Relaxed structures from a DFT study of one Ni atom on free-standing monolayer 1H-MoSe2 with two Se vacancies, one in each face and as close as they can be

They can include metastable forms and reference structures, such as a clean host or a free molecule. Learned potentials proposed many of the starting structures, and made any amorphous part.

A slab (Mo27NiSe52, net moment 2 μB), relaxed in r2SCAN+rVV10:
80
Lattice="14.8664 8.5831 0 -14.8664 8.5831 0 0 0 17" pbc="T T F"
Se -1.599 2.756 6.784
Se 1.597 2.756 6.784
Se -4.94 2.852 6.79
Se 4.938 2.851 6.79
Se -9.943 5.74 6.796
Se -6.613 5.724 6.791
Se -3.293 5.691 6.791
Se -0.001 5.687 6.796
Se 3.29 5.691 6.791
Se 6.611 5.723 6.791
Se 9.94 5.739 6.796
Se -11.681 8.589 6.784
Se -8.293 8.588 6.791
Se -4.957 8.583 6.794
Se -1.652 8.578 6.791
Se 1.65 8.578 6.791
Se 4.954 8.583 6.794
Se 8.291 8.588 6.791
Se 11.679 8.589 6.784
Se -6.605 11.447 6.791
Se 6.602 11.448 6.791
Se -3.284 11.47 6.791
Se -0.001 11.463 6.79
Se 3.282 11.47 6.791
Se -1.589 14.404 6.784
Se 1.587 14.404 6.784
Mo -1.488 0.859 8.447
Mo 1.486 0.857 8.448
Mo -6.604 3.812 8.445
Mo -3.278 3.771 8.445
Mo 3.275 3.771 8.445
Mo 6.602 3.812 8.445
Mo -11.614 6.704 8.45
Mo -8.277 6.681 8.446
Mo -4.95 6.664 8.445
Mo -1.649 6.659 8.446
Mo 1.647 6.659 8.446
Mo 4.947 6.664 8.445
Mo 8.275 6.681 8.446
Mo 11.611 6.704 8.45
Mo -9.963 9.535 8.445
Mo -6.622 9.537 8.445
Mo -3.298 9.549 8.445
Mo -0.001 9.542 8.445
Mo 3.296 9.549 8.445
Mo 6.62 9.537 8.445
Mo 9.961 9.535 8.445
Mo -4.944 12.409 8.446
Mo -1.629 12.443 8.445
Mo 1.627 12.443 8.445
Mo 4.942 12.409 8.445
Mo -0.001 15.449 8.447
Mo -0.001 3.757 8.45
Se -1.605 2.749 10.102
Se 1.602 2.749 10.101
Se -4.943 2.853 10.098
Se 4.94 2.853 10.098
Se -9.939 5.737 10.099
Se -6.613 5.724 10.099
Se -3.294 5.691 10.099
Se -0.001 5.691 10.099
Se 3.292 5.691 10.099
Se 6.611 5.724 10.099
Se 9.937 5.737 10.099
Se -11.685 8.597 10.102
Se -8.292 8.589 10.099
Se -4.957 8.583 10.096
Se -1.652 8.578 10.099
Se 1.65 8.578 10.099
Se 4.954 8.583 10.095
Se 8.29 8.589 10.099
Se 11.682 8.597 10.102
Se -6.605 11.447 10.099
Se 6.602 11.447 10.099
Se -3.283 11.469 10.099
Se -0.001 11.46 10.098
Se 3.281 11.469 10.099
Se -1.58 14.403 10.102
Se 1.578 14.403 10.101
Ni 14.864 8.581 10.216
